Relaxed structures from a DFT study of Si substituting for Sc at the coincidence interface of Al3Sc(111) with Ti-terminated TiN(111)

They can include metastable forms and reference structures, such as a clean host or a free molecule. Learned potentials proposed many of the starting structures, and made any amorphous part.

A periodic cell (Al54N36Sc17SiTi48), relaxed in r2SCAN with the first 36 atoms held:
156
Lattice="8.6688 5.0049 0 -8.6688 5.0049 0 0 0 23.9776" pbc="T T T"
N -1.446 0.846 19.349
N 1.444 0.838 19.344
N -2.883 3.336 19.349
N -0.008 3.336 19.349
N 2.896 3.336 19.349
N 5.771 3.336 19.349
N -1.446 5.843 19.344
N 4.334 5.843 19.344
N -4.335 5.851 19.349
N 1.444 5.851 19.349
N 0.007 8.341 19.349
N 2.882 8.341 19.349
Ti 0.006 0.008 20.512
Ti 1.444 2.498 20.512
Ti -5.787 5.013 20.512
Ti -2.884 5.012 20.512
Ti -0.008 5.012 20.512
Ti 2.896 5.012 20.512
Ti 5.772 5.012 20.512
Ti -1.446 7.503 20.512
Ti 4.334 7.503 20.512
Ti -1.446 2.506 20.576
Ti 4.334 2.506 20.576
Ti 1.444 7.511 20.576
Al 0.046 1.645 22.808
Al 2.842 1.645 22.808
Al -7.225 4.228 22.808
Al -1.446 4.228 22.808
Al 4.334 4.228 22.808
Al -2.844 6.65 22.808
Al -0.047 6.65 22.808
Al 5.732 6.65 22.808
Al 2.936 6.65 22.808
Sc -4.335 4.174 23
Sc 1.444 4.174 23
Sc 7.223 4.174 23
Al 0.018 0.014 1.312
Sc -1.446 2.506 1.289
Al 1.444 2.483 1.31
Sc 4.336 2.506 1.289
Al -5.798 5.019 1.312
Al -2.873 5.019 1.305
Al -0.016 5.018 1.306
Al 2.906 5.018 1.305
Al 5.762 5.018 1.306
Al -1.445 7.489 1.304
Sc 1.445 7.509 1.289
Al 4.334 7.488 1.304
Al -1.446 0.845 3.687
Sc 1.443 0.838 3.693
Al -2.888 3.338 3.677
Al -0.007 3.338 3.688
Al 2.893 3.337 3.688
Al 5.774 3.338 3.678
Sc -1.447 5.842 3.666
Al 1.443 5.848 3.678
Sc 4.333 5.843 3.667
Al -4.337 5.85 3.687
Al 0.005 8.343 3.688
Al 2.88 8.343 3.688
Al -2.884 1.674 6.044
Al -1.444 4.169 6.044
Al 4.328 4.168 6.044
Al -2.902 6.679 6.044
Al 0.003 6.687 6.043
Al 2.88 6.687 6.043
Al -0.002 1.673 6.08
Al 2.885 1.673 6.08
Al -7.228 4.178 6.079
Sc -4.339 4.176 6.066
Sc 1.442 4.176 6.067
Sc 7.221 4.177 6.066
Al -4.359 2.545 8.421
Sc -1.489 2.532 8.42
Sc 4.37 2.532 8.421
Al -2.934 5.011 8.421
Al 0.015 4.977 8.42
Al 2.867 4.976 8.421
Al 5.815 5.011 8.42
Sc 1.44 7.472 8.42
Al -1.427 7.55 8.42
Al 0.047 0.034 8.578
Al 1.441 2.453 8.58
Al -5.835 5.041 8.579
Sc -1.448 5.846 10.684
Sc 4.332 5.846 10.685
Al -1.407 0.827 10.869
Al 0.031 3.317 10.87
Al 2.854 3.318 10.871
Al -5.788 3.384 10.872
Al -2.969 3.387 10.868
Al 5.853 3.387 10.87
Al -4.376 5.832 10.87
Al 1.442 5.758 10.87
Al 0.003 8.389 10.87
Si 1.448 0.839 11.093
Ti -1.465 2.519 13.108
Ti 4.352 2.519 13.109
Ti 1.443 7.491 13.109
Ti 0.013 0.013 13.152
Ti -4.351 2.526 13.158
Ti 1.444 2.492 13.153
Ti -5.793 5.018 13.154
Ti -2.915 5.014 13.157
Ti 0.008 4.987 13.156
Ti 2.88 4.987 13.156
Ti 5.803 5.014 13.156
Ti -1.43 7.531 13.156
N -2.89 1.679 14.326
N -0.009 1.678 14.33
N 2.897 1.678 14.33
N -4.337 4.177 14.334
N -1.451 4.173 14.326
N 1.444 4.173 14.335
N 4.338 4.173 14.326
N 7.226 4.177 14.334
N -2.891 6.684 14.326
N 0.004 6.675 14.326
N 2.883 6.675 14.326
N 1.444 9.171 14.329
Ti -1.444 0.837 15.558
Ti 1.444 0.838 15.566
Ti -5.779 3.343 15.559
Ti -2.891 3.341 15.559
Ti 0.001 3.34 15.558
Ti 2.887 3.34 15.559
Ti 5.779 3.341 15.559
Ti -4.336 5.842 15.558
Ti -1.445 5.843 15.553
Ti 1.444 5.843 15.559
Ti 4.334 5.843 15.553
Ti -0.001 8.348 15.559
N -0.001 0.004 16.837
N -4.336 2.508 16.836
N -1.448 2.508 16.837
N 1.444 2.506 16.837
N 4.335 2.508 16.837
N -5.78 5.009 16.837
N -2.892 5.01 16.836
N -0.001 5.008 16.836
N 2.889 5.008 16.836
N 5.78 5.01 16.836
N -1.444 7.512 16.836
N 1.444 7.51 16.837
Ti -2.894 1.672 18.116
Ti 0 1.673 18.116
Ti 2.888 1.672 18.117
Ti -7.225 4.176 18.117
Ti -4.336 4.176 18.118
Ti -1.447 4.178 18.116
Ti 1.444 4.175 18.118
Ti 4.334 4.178 18.116
Ti 7.223 4.176 18.118
Ti -2.887 6.677 18.115
Ti -0.004 6.675 18.116
Ti 2.891 6.675 18.116

A periodic cell (Al54N36Sc17SiTi48), relaxed in r2SCAN with the first 36 atoms held:
156
Lattice="8.6688 5.0049 0 -8.6688 5.0049 0 0 0 23.9776" pbc="T T T"
N -1.446 0.846 19.349
N 1.444 0.838 19.344
N -2.883 3.336 19.349
N -0.008 3.336 19.349
N 2.896 3.336 19.349
N 5.771 3.336 19.349
N -1.446 5.843 19.344
N 4.334 5.843 19.344
N -4.335 5.851 19.349
N 1.444 5.851 19.349
N 0.007 8.341 19.349
N 2.882 8.341 19.349
Ti 0.006 0.008 20.512
Ti 1.444 2.498 20.512
Ti -5.787 5.013 20.512
Ti -2.884 5.012 20.512
Ti -0.008 5.012 20.512
Ti 2.896 5.012 20.512
Ti 5.772 5.012 20.512
Ti -1.446 7.503 20.512
Ti 4.334 7.503 20.512
Ti -1.446 2.506 20.576
Ti 4.334 2.506 20.576
Ti 1.444 7.511 20.576
Al 0.046 1.645 22.808
Al 2.842 1.645 22.808
Al -7.225 4.228 22.808
Al -1.446 4.228 22.808
Al 4.334 4.228 22.808
Al -2.844 6.65 22.808
Al -0.047 6.65 22.808
Al 5.732 6.65 22.808
Al 2.936 6.65 22.808
Sc -4.335 4.174 23
Sc 1.444 4.174 23
Sc 7.223 4.174 23
Al 0.017 0.015 1.299
Sc -1.444 2.505 1.298
Al 1.444 2.482 1.298
Sc 4.335 2.505 1.281
Al -5.797 5.018 1.294
Al -2.872 5.018 1.299
Al -0.018 5.017 1.3
Al 2.908 5.019 1.294
Al 5.763 5.019 1.3
Al -1.445 7.486 1.294
Sc 1.445 7.509 1.281
Al 4.335 7.487 1.298
Sc -7.218 5.838 3.647
Sc -1.446 5.848 3.647
Sc 4.327 5.838 3.648
Al -1.445 0.841 3.683
Al -2.888 3.338 3.685
Al -0.003 3.338 3.685
Al 2.892 3.334 3.668
Al 5.772 3.34 3.669
Al -4.332 5.848 3.667
Al 1.44 5.849 3.668
Al 0.006 8.345 3.668
Al 2.885 8.339 3.669
Al 2.884 1.683 6.029
Sc -4.359 4.188 6.036
Sc 1.465 4.188 6.037
Al 4.344 4.172 6.03
Al -2.9 6.668 6.029
Al 0.006 6.668 6.029
Al 2.891 6.689 6.03
Sc -1.448 9.156 6.037
Al 1.431 9.177 6.029
Al -2.846 1.699 6.083
Al -0.045 1.698 6.082
Al -1.447 4.122 6.081
Al -0.055 0.064 8.383
Al -4.259 2.527 8.388
Al 1.365 2.529 8.386
Sc 4.33 2.51 8.414
Al -2.867 4.937 8.386
Al -0.029 4.939 8.386
Al -5.747 4.99 8.407
Al 2.851 4.988 8.409
Al 5.825 5.068 8.383
Sc 1.442 7.515 8.416
Al -1.448 7.56 8.411
Si -1.451 2.517 8.9
Sc -7.201 5.831 10.673
Sc 4.305 5.83 10.673
Sc -1.446 5.877 10.673
Al -5.736 3.369 10.858
Al -2.968 3.387 10.91
Al 0.074 3.389 10.91
Al 2.842 3.368 10.857
Al 5.82 3.369 10.858
Al -4.336 5.795 10.858
Al 1.442 5.796 10.857
Al 7.22 5.759 10.909
Al -0.046 8.374 10.857
Ti -1.446 2.509 13.124
Ti 4.333 2.508 13.097
Ti 1.444 7.513 13.096
Ti -0.004 0.005 13.168
Ti -4.335 2.511 13.169
Ti 1.443 2.511 13.169
Ti -5.767 5.003 13.162
Ti -2.894 5.008 13.168
Ti 0.002 5.008 13.168
Ti 2.874 5.003 13.162
Ti 5.781 5.009 13.168
Ti -1.446 7.529 13.163
N -2.884 1.677 14.336
N -0.008 1.677 14.337
N 2.897 1.676 14.329
N -4.333 4.175 14.337
N -1.446 4.169 14.335
N 1.441 4.174 14.338
N 4.331 4.167 14.328
N 7.223 4.179 14.338
N -2.897 6.684 14.329
N 0.005 6.685 14.328
N 2.88 6.681 14.329
N 1.446 9.172 14.328
Ti -1.445 0.836 15.567
Ti 1.444 0.838 15.56
Ti -5.779 3.342 15.56
Ti -2.893 3.342 15.567
Ti 0.002 3.343 15.567
Ti 2.888 3.342 15.561
Ti 5.78 3.342 15.561
Ti -4.335 5.842 15.56
Ti -1.445 5.843 15.559
Ti 1.444 5.842 15.56
Ti 4.334 5.843 15.559
Ti -0.002 8.346 15.561
N 0 0.004 16.841
N -4.336 2.507 16.84
N -1.446 2.507 16.842
N 1.445 2.506 16.841
N 4.333 2.507 16.839
N -5.779 5.009 16.839
N -2.891 5.011 16.84
N -0.001 5.011 16.841
N 2.888 5.009 16.839
N 5.777 5.009 16.841
N -1.446 7.513 16.839
N 1.444 7.512 16.839
Ti -2.893 1.671 18.118
Ti 0.001 1.672 18.118
Ti 2.887 1.672 18.117
Ti -7.225 4.177 18.117
Ti -4.335 4.175 18.12
Ti -1.446 4.178 18.119
Ti 1.443 4.176 18.12
Ti 4.333 4.178 18.117
Ti 7.223 4.176 18.12
Ti -2.889 6.677 18.116
Ti -0.003 6.677 18.117
Ti 2.891 6.677 18.116

A slab (Al54N36Sc17SiTi48, net moment 5.7 μB), relaxed in r2SCAN with the first 36 atoms held:
156
Lattice="8.6688 5.0049 0 -8.6688 5.0049 0 0 0 34.71" pbc="T T F"
N -1.446 0.846 12.681
N 1.444 0.838 12.676
N -2.883 3.336 12.681
N -0.008 3.336 12.681
N 2.896 3.336 12.681
N 5.771 3.336 12.681
N -1.446 5.843 12.676
N 4.333 5.843 12.676
N -4.336 5.851 12.681
N 1.444 5.851 12.681
N 0.006 8.341 12.681
N 2.881 8.341 12.681
Ti 0.006 0.007 13.844
Ti 1.444 2.498 13.844
Ti -5.787 5.012 13.844
Ti -2.884 5.012 13.844
Ti -0.008 5.012 13.844
Ti 2.895 5.012 13.844
Ti 5.772 5.012 13.844
Ti -1.446 7.503 13.844
Ti 4.333 7.503 13.844
Ti -1.446 2.506 13.908
Ti 4.334 2.506 13.908
Ti 1.444 7.511 13.908
Al 0.046 1.645 16.14
Al 2.842 1.645 16.14
Al -7.225 4.228 16.14
Al -1.446 4.228 16.14
Al 4.334 4.228 16.14
Al -2.844 6.65 16.14
Al -0.048 6.65 16.14
Al 5.732 6.65 16.14
Al 2.935 6.65 16.14
Sc -4.336 4.174 16.332
Sc 1.444 4.174 16.332
Sc 7.223 4.174 16.332
Si 1.444 0.837 4.596
Ti 0.004 0.005 6.489
Ti -4.328 2.513 6.499
Ti -1.425 2.493 6.488
Ti 1.445 2.499 6.489
Ti 4.314 2.493 6.488
Ti -5.784 5.009 6.489
Ti -2.894 4.996 6.5
Ti 0.011 5.009 6.499
Ti 2.878 5.009 6.499
Ti 5.783 4.997 6.5
Ti -1.453 7.518 6.499
Ti 1.445 7.533 6.489
N -2.886 1.67 7.655
N -0.002 1.672 7.672
N 2.89 1.672 7.672
N -7.225 4.173 7.671
N -4.323 4.166 7.668
N -1.442 4.171 7.655
N 1.444 4.189 7.668
N 4.33 4.171 7.655
N 7.211 4.166 7.668
N -2.895 6.675 7.655
N 0 6.681 7.655
N 2.888 6.681 7.656
Ti 1.444 0.837 8.887
Ti -5.771 3.34 8.898
Ti -2.886 3.337 8.889
Ti 0.004 3.348 8.898
Ti 2.884 3.348 8.898
Ti 5.774 3.337 8.889
Ti -4.331 5.834 8.898
Ti -1.446 5.842 8.887
Ti 1.444 5.847 8.889
Ti 4.334 5.842 8.887
Ti 7.219 5.834 8.898
Ti -0.01 8.345 8.898
N -0.004 0.002 10.175
N -4.333 2.505 10.172
N -1.442 2.503 10.173
N 1.444 2.509 10.175
N 4.33 2.504 10.173
N -5.777 5.007 10.175
N -2.889 5.006 10.172
N 0 5.01 10.172
N 2.888 5.01 10.172
N 5.777 5.006 10.172
N -1.448 7.51 10.172
N 1.444 7.515 10.173
Ti 0.001 1.671 11.45
Ti 2.887 1.671 11.45
Ti -7.225 4.177 11.45
Ti -2.892 1.672 11.45
Ti -4.334 4.174 11.454
Ti -1.446 4.176 11.45
Ti 1.444 4.176 11.454
Ti 4.334 4.176 11.451
Ti 7.221 4.174 11.454
Ti -2.89 6.677 11.45
Ti -0.002 6.676 11.45
Ti 2.889 6.676 11.45
Al 0.017 0.017 18.611
Sc -1.445 2.507 18.59
Al 1.443 2.483 18.61
Sc 4.333 2.507 18.591
Al -5.798 5.02 18.612
Al -2.872 5.022 18.609
Al -0.019 5.021 18.61
Al 2.907 5.022 18.609
Al 5.76 5.02 18.611
Al -1.446 7.488 18.607
Sc 1.443 7.511 18.591
Al 4.332 7.488 18.608
Al -1.447 0.846 20.984
Sc 1.442 0.841 20.971
Al -5.786 3.342 20.985
Al -2.89 3.342 20.981
Al -0.005 3.341 20.984
Al 2.889 3.342 20.983
Al 5.773 3.343 20.982
Sc -1.448 5.846 20.966
Sc 4.332 5.846 20.965
Al -4.338 5.851 20.984
Al 1.443 5.851 20.981
Al 0 8.348 20.983
Al -2.889 1.675 23.336
Al -1.444 4.178 23.338
Al 4.326 4.179 23.337
Al -2.897 6.679 23.339
Al -0.005 6.688 23.338
Al 2.888 6.688 23.337
Al -0.001 1.676 23.352
Al 2.884 1.676 23.351
Al -7.228 4.183 23.352
Sc -4.344 4.185 23.359
Sc 1.44 4.174 23.362
Sc 7.225 4.184 23.36
Al -4.347 2.547 25.732
Sc -1.464 2.522 25.668
Sc 4.34 2.523 25.668
Al -2.926 5.008 25.736
Al 0.014 4.998 25.736
Al 2.862 4.997 25.734
Al 5.802 5.01 25.735
Sc 1.439 7.505 25.669
Al -1.445 7.551 25.733
Al -5.81 5.031 25.846
Al 0.018 0.026 25.851
Al 1.439 2.486 25.851
Sc -1.454 5.856 28.029
Sc 4.326 5.857 28.026
Al -5.701 3.361 28.087
Al 0.036 3.422 28.095
Al 2.838 3.424 28.091
Al -4.307 5.779 28.091
Al 7.178 5.779 28.09
Al -0.096 8.361 28.092
Al -2.895 3.352 28.198
Al 5.766 3.353 28.201
Al 1.437 5.861 28.198

A slab (Al54N36Sc17SiTi48, net moment 7.5 μB), relaxed in r2SCAN with the first 36 atoms held:
156
Lattice="8.6688 5.0049 0 -8.6688 5.0049 0 0 0 34.71" pbc="T T F"
N -1.446 0.846 12.681
N 1.444 0.838 12.676
N -2.883 3.336 12.681
N -0.008 3.336 12.681
N 2.896 3.336 12.681
N 5.771 3.336 12.681
N -1.446 5.843 12.676
N 4.333 5.843 12.676
N -4.336 5.851 12.681
N 1.444 5.851 12.681
N 0.006 8.341 12.681
N 2.881 8.341 12.681
Ti 0.006 0.007 13.844
Ti 1.444 2.498 13.844
Ti -5.787 5.012 13.844
Ti -2.884 5.012 13.844
Ti -0.008 5.012 13.844
Ti 2.895 5.012 13.844
Ti 5.772 5.012 13.844
Ti -1.446 7.503 13.844
Ti 4.333 7.503 13.844
Ti -1.446 2.506 13.908
Ti 4.334 2.506 13.908
Ti 1.444 7.511 13.908
Al 0.046 1.645 16.14
Al 2.842 1.645 16.14
Al -7.225 4.228 16.14
Al -1.446 4.228 16.14
Al 4.334 4.228 16.14
Al -2.844 6.65 16.14
Al -0.048 6.65 16.14
Al 5.732 6.65 16.14
Al 2.935 6.65 16.14
Sc -4.336 4.174 16.332
Sc 1.444 4.174 16.332
Sc 7.223 4.174 16.332
Ti 0 0.002 6.5
Ti -4.335 2.505 6.499
Ti -1.445 2.505 6.501
Ti 1.445 2.505 6.499
Ti 4.334 2.505 6.501
Ti -5.78 5.007 6.5
Ti -2.89 5.007 6.499
Ti 0 5.007 6.499
Ti 2.889 5.007 6.499
Ti 5.779 5.007 6.499
Ti -1.445 7.51 6.499
Ti 1.445 7.51 6.501
N -2.89 1.672 7.663
N -0.001 1.671 7.663
N 2.889 1.672 7.663
N -7.225 4.174 7.663
N -4.335 4.174 7.662
N -1.446 4.174 7.663
N 1.444 4.174 7.662
N 4.334 4.174 7.663
N 7.223 4.174 7.662
N -2.89 6.676 7.663
N -0.001 6.677 7.663
N 2.889 6.676 7.663
Ti -1.446 0.837 8.893
Ti 1.444 0.837 8.891
Ti -5.78 3.34 8.893
Ti -2.891 3.34 8.894
Ti 0 3.34 8.893
Ti 2.888 3.34 8.894
Ti 5.779 3.34 8.893
Ti -4.335 5.842 8.894
Ti -1.445 5.842 8.891
Ti 1.444 5.842 8.893
Ti 4.334 5.842 8.891
Ti -0.001 8.345 8.894
N -0.002 0.003 10.173
N -4.335 2.507 10.173
N -1.446 2.506 10.175
N 1.444 2.507 10.173
N 4.334 2.506 10.175
N -5.779 5.008 10.173
N -2.891 5.008 10.173
N 0 5.008 10.173
N 2.888 5.008 10.173
N 5.779 5.008 10.173
N -1.446 7.512 10.173
N 1.444 7.511 10.175
Ti -2.892 1.671 11.452
Ti 0 1.671 11.452
Ti 2.887 1.671 11.452
Ti -7.225 4.176 11.452
Ti -4.335 4.175 11.453
Ti -1.446 4.176 11.452
Ti 1.444 4.175 11.453
Ti 4.333 4.176 11.452
Ti 7.223 4.174 11.453
Ti -2.889 6.676 11.452
Ti -0.002 6.676 11.452
Ti 2.89 6.676 11.451
Al 0.014 0.018 18.615
Sc -1.446 2.508 18.591
Al 1.442 2.487 18.614
Sc 4.334 2.509 18.59
Al -5.798 5.022 18.614
Al -2.873 5.024 18.607
Al -0.018 5.021 18.611
Al 2.903 5.022 18.611
Al 5.761 5.021 18.611
Al -1.447 7.492 18.61
Sc 1.442 7.512 18.59
Al 4.332 7.489 18.606
Al -1.45 0.848 20.99
Sc 1.44 0.844 20.987
Al -5.79 3.343 20.98
Al -2.887 3.342 20.979
Al -0.007 3.345 20.989
Al 2.885 3.346 20.986
Al 5.772 3.347 20.982
Sc -1.449 5.849 20.965
Sc 4.33 5.849 20.966
Al -4.34 5.856 20.979
Al 1.439 5.852 20.981
Al -0.005 8.351 20.986
Al -2.892 1.682 23.346
Sc -4.335 4.181 23.329
Al -1.451 4.181 23.349
Al 4.317 4.188 23.343
Al -2.899 6.687 23.333
Al -0.015 6.694 23.341
Al 2.88 6.688 23.333
Al -0.002 1.68 23.38
Al 2.885 1.675 23.357
Al -7.223 4.184 23.359
Sc 1.427 4.181 23.367
Sc 7.214 4.196 23.368
Al -4.364 2.549 25.72
Sc -1.493 2.538 25.692
Sc 4.356 2.544 25.666
Al -2.935 5.02 25.721
Al 2.849 4.992 25.73
Sc 1.427 7.478 25.67
Al -1.448 7.564 25.732
Al 0.019 0.02 25.826
Al 1.444 2.486 25.824
Al -5.791 5.021 25.776
Al -0.014 4.999 25.752
Al 5.784 5.032 25.752
Al -5.812 3.426 28.042
Al -4.408 5.835 28.046
Sc -1.5 5.905 28.038
Sc 4.258 5.874 28.034
Si 0.895 1.147 28.116
Al 2.806 3.336 28.093
Al -0.036 8.427 28.094
Al -3.007 3.415 28.222
Al 5.77 3.415 28.194
Al -0.132 3.462 28.228
Al 1.383 5.825 28.201
Al 7.051 5.908 28.23

A slab (Al54N36Sc17SiTi48, net moment 7.5 μB), relaxed in r2SCAN with the first 36 atoms held:
156
Lattice="8.6688 5.0049 0 -8.6688 5.0049 0 0 0 34.71" pbc="T T F"
N -1.446 0.846 12.681
N 1.444 0.838 12.676
N -2.883 3.336 12.681
N -0.008 3.336 12.681
N 2.896 3.336 12.681
N 5.771 3.336 12.681
N -1.446 5.843 12.676
N 4.333 5.843 12.676
N -4.336 5.851 12.681
N 1.444 5.851 12.681
N 0.006 8.341 12.681
N 2.881 8.341 12.681
Ti 0.006 0.007 13.844
Ti 1.444 2.498 13.844
Ti -5.787 5.012 13.844
Ti -2.884 5.012 13.844
Ti -0.008 5.012 13.844
Ti 2.895 5.012 13.844
Ti 5.772 5.012 13.844
Ti -1.446 7.503 13.844
Ti 4.333 7.503 13.844
Ti -1.446 2.506 13.908
Ti 4.334 2.506 13.908
Ti 1.444 7.511 13.908
Al 0.046 1.645 16.14
Al 2.842 1.645 16.14
Al -7.225 4.228 16.14
Al -1.446 4.228 16.14
Al 4.334 4.228 16.14
Al -2.844 6.65 16.14
Al -0.048 6.65 16.14
Al 5.732 6.65 16.14
Al 2.935 6.65 16.14
Sc -4.336 4.174 16.332
Sc 1.444 4.174 16.332
Sc 7.223 4.174 16.332
Ti 0 0.002 6.5
Ti -4.335 2.505 6.499
Ti -1.445 2.505 6.501
Ti 1.445 2.505 6.499
Ti 4.334 2.505 6.501
Ti -5.78 5.007 6.5
Ti -2.89 5.007 6.499
Ti 0 5.007 6.499
Ti 2.889 5.007 6.499
Ti 5.779 5.007 6.499
Ti -1.445 7.51 6.499
Ti 1.445 7.51 6.501
N -2.89 1.672 7.663
N -0.001 1.671 7.663
N 2.889 1.672 7.663
N -7.225 4.174 7.663
N -4.335 4.174 7.662
N -1.446 4.174 7.662
N 1.444 4.174 7.662
N 4.334 4.174 7.662
N 7.223 4.174 7.662
N -2.89 6.676 7.663
N -0.001 6.677 7.663
N 2.889 6.676 7.663
Ti -1.446 0.837 8.893
Ti 1.444 0.837 8.891
Ti -5.78 3.34 8.893
Ti -2.891 3.34 8.893
Ti 0 3.34 8.893
Ti 2.888 3.34 8.893
Ti 5.779 3.34 8.893
Ti -4.335 5.842 8.893
Ti -1.445 5.842 8.891
Ti 1.444 5.842 8.893
Ti 4.334 5.842 8.891
Ti -0.001 8.345 8.894
N -0.002 0.003 10.173
N -4.335 2.507 10.173
N -1.446 2.506 10.175
N 1.444 2.507 10.173
N 4.334 2.506 10.175
N -5.779 5.008 10.173
N -2.891 5.008 10.173
N 0 5.008 10.173
N 2.888 5.008 10.173
N 5.779 5.008 10.173
N -1.446 7.512 10.173
N 1.444 7.511 10.175
Ti -2.892 1.671 11.452
Ti 0 1.671 11.452
Ti 2.887 1.671 11.452
Ti -7.225 4.176 11.452
Ti -4.335 4.174 11.453
Ti -1.446 4.176 11.452
Ti 1.444 4.175 11.453
Ti 4.333 4.176 11.452
Ti 7.223 4.175 11.453
Ti -2.889 6.676 11.451
Ti -0.002 6.676 11.452
Ti 2.89 6.676 11.451
Al 0.015 0.016 18.614
Sc -1.447 2.507 18.589
Al 1.443 2.484 18.611
Sc 4.335 2.506 18.589
Al -5.798 5.02 18.616
Al -2.876 5.02 18.611
Al -0.02 5.021 18.608
Al 2.907 5.022 18.607
Al 5.763 5.019 18.612
Al -1.447 7.49 18.609
Sc 1.443 7.513 18.591
Al 4.332 7.49 18.608
Al -1.448 0.842 20.985
Sc 1.442 0.841 20.986
Al -5.785 3.341 20.989
Al -2.894 3.339 20.98
Al -0.008 3.339 20.98
Al 2.89 3.34 20.979
Al 5.775 3.339 20.98
Al -4.337 5.846 20.984
Sc -1.448 5.845 20.964
Sc 4.331 5.845 20.965
Al 1.442 5.857 20.98
Al -0.003 8.347 20.988
Al -1.449 4.177 23.335
Sc 1.44 4.186 23.33
Al 4.33 4.177 23.334
Al -2.896 6.669 23.338
Al 0 6.683 23.345
Al 2.881 6.684 23.343
Al 5.776 6.668 23.339
Al 0 1.679 23.357
Al 2.881 1.68 23.357
Al -7.229 4.184 23.38
Sc -4.345 4.171 23.366
Sc 7.225 4.172 23.366
Sc -1.493 2.524 25.663
Sc 4.371 2.525 25.664
Al -2.936 4.998 25.735
Al 0.01 4.982 25.723
Al 2.87 4.981 25.721
Al 5.814 4.999 25.734
Sc 1.44 7.475 25.692
Al 0.014 0.032 25.824
Al -4.358 2.522 25.75
Al 1.439 2.504 25.782
Al -5.8 5.033 25.82
Al -1.431 7.528 25.753
Al 0.039 3.307 28.049
Al 2.84 3.306 28.042
Sc -1.468 5.798 28.042
Sc 4.344 5.796 28.038
Si -7.22 5.266 28.115
Al -4.396 5.799 28.1
Al 7.272 5.8 28.098
Al -2.95 3.331 28.189
Al 1.44 5.738 28.235
Al -0.038 8.209 28.223
Al 2.917 8.203 28.223
Al -2.847 8.334 28.2

A slab (Al54N36Sc17SiTi48, net moment 7.5 μB), relaxed in r2SCAN with the first 36 atoms held:
156
Lattice="8.6688 5.0049 0 -8.6688 5.0049 0 0 0 34.71" pbc="T T F"
N -1.446 0.846 12.681
N 1.444 0.838 12.676
N -2.883 3.336 12.681
N -0.008 3.336 12.681
N 2.896 3.336 12.681
N 5.771 3.336 12.681
N -1.446 5.843 12.676
N 4.333 5.843 12.676
N -4.336 5.851 12.681
N 1.444 5.851 12.681
N 0.006 8.341 12.681
N 2.881 8.341 12.681
Ti 0.006 0.007 13.844
Ti 1.444 2.498 13.844
Ti -5.787 5.012 13.844
Ti -2.884 5.012 13.844
Ti -0.008 5.012 13.844
Ti 2.895 5.012 13.844
Ti 5.772 5.012 13.844
Ti -1.446 7.503 13.844
Ti 4.333 7.503 13.844
Ti -1.446 2.506 13.908
Ti 4.334 2.506 13.908
Ti 1.444 7.511 13.908
Al 0.046 1.645 16.14
Al 2.842 1.645 16.14
Al -7.225 4.228 16.14
Al -1.446 4.228 16.14
Al 4.334 4.228 16.14
Al -2.844 6.65 16.14
Al -0.048 6.65 16.14
Al 5.732 6.65 16.14
Al 2.935 6.65 16.14
Sc -4.336 4.174 16.332
Sc 1.444 4.174 16.332
Sc 7.223 4.174 16.332
Ti 0 0.002 6.499
Ti -4.335 2.505 6.499
Ti -1.445 2.505 6.501
Ti 1.445 2.505 6.499
Ti 4.334 2.505 6.501
Ti -5.779 5.007 6.499
Ti -2.89 5.007 6.499
Ti 0 5.007 6.499
Ti 2.889 5.007 6.499
Ti 5.779 5.007 6.499
Ti -1.445 7.51 6.499
Ti 1.445 7.51 6.501
N -2.89 1.672 7.663
N -0.001 1.672 7.663
N 2.889 1.672 7.662
N -7.225 4.174 7.662
N -4.335 4.174 7.662
N -1.446 4.174 7.662
N 1.444 4.174 7.662
N 4.334 4.174 7.662
N 7.223 4.174 7.662
N -2.89 6.676 7.663
N -0.001 6.677 7.662
N 2.889 6.676 7.663
Ti -1.446 0.837 8.893
Ti 1.444 0.837 8.891
Ti -5.78 3.34 8.893
Ti -2.891 3.34 8.894
Ti 0 3.34 8.893
Ti 2.888 3.34 8.893
Ti 5.779 3.34 8.893
Ti -4.335 5.842 8.893
Ti -1.446 5.842 8.891
Ti 1.444 5.842 8.893
Ti 4.334 5.842 8.891
Ti -0.001 8.345 8.893
N -0.002 0.003 10.173
N -4.335 2.507 10.173
N -1.446 2.506 10.175
N 1.444 2.507 10.173
N 4.334 2.506 10.175
N -5.779 5.008 10.173
N -2.892 5.008 10.173
N 0 5.008 10.173
N 2.888 5.008 10.173
N 5.779 5.008 10.173
N -1.446 7.512 10.173
N 1.444 7.511 10.175
Ti -2.892 1.671 11.452
Ti 0 1.671 11.451
Ti 2.887 1.671 11.451
Ti -7.226 4.176 11.451
Ti -4.336 4.175 11.453
Ti -1.446 4.176 11.452
Ti 1.444 4.175 11.453
Ti 4.333 4.176 11.452
Ti 7.223 4.175 11.453
Ti -2.89 6.676 11.451
Ti -0.002 6.676 11.452
Ti 2.89 6.677 11.451
Al 0.014 0.018 18.611
Sc -1.448 2.508 18.612
Al 1.441 2.485 18.61
Sc 4.332 2.508 18.591
Al -5.799 5.021 18.605
Al -2.874 5.021 18.611
Al -0.02 5.019 18.613
Al 2.904 5.022 18.605
Al 5.76 5.022 18.612
Al -1.448 7.488 18.602
Sc 1.442 7.513 18.592
Al 4.332 7.49 18.61
Al -1.45 0.844 21
Sc 1.446 0.838 20.959
Al -5.786 3.339 20.981
Al -2.893 3.344 21.003
Al -0.006 3.343 21.002
Al 2.885 3.339 20.98
Al 5.767 3.347 20.982
Sc 4.323 5.845 20.96
Al -4.334 5.852 20.98
Sc -1.449 5.853 20.96
Al 1.436 5.852 20.982
Al 0 8.352 20.981
Al 2.871 1.689 23.346
Al -7.246 4.185 23.347
Sc -4.373 4.201 23.338
Sc 1.47 4.199 23.34
Al 4.341 4.187 23.348
Al -2.898 6.67 23.347
Al -0.004 6.669 23.349
Al 2.895 6.696 23.349
Sc -1.453 9.152 23.34
Al -2.851 1.706 23.423
Al -0.048 1.704 23.419
Al -1.451 4.125 23.424
Al -0.059 0.077 25.733
Al -4.272 2.542 25.739
Al 1.359 2.539 25.737
Sc 4.321 2.521 25.685
Al -2.887 4.962 25.735
Al -0.022 4.963 25.734
Al 5.817 5.081 25.732
Sc 1.436 7.526 25.688
Al -5.743 4.995 25.75
Al 2.834 4.992 25.755
Al -1.454 7.58 25.751
Si -1.472 2.604 26.051
Sc -7.196 5.841 28.049
Sc -1.456 5.904 28.045
Sc 4.286 5.842 28.051
Al -1.455 0.881 28.209
Al -5.756 3.361 28.182
Al -2.898 3.356 28.237
Al -0.016 3.352 28.231
Al 2.846 3.357 28.178
Al 5.779 3.388 28.179
Al -4.33 5.841 28.191
Al 1.421 5.838 28.186
Al -0.028 8.395 28.169
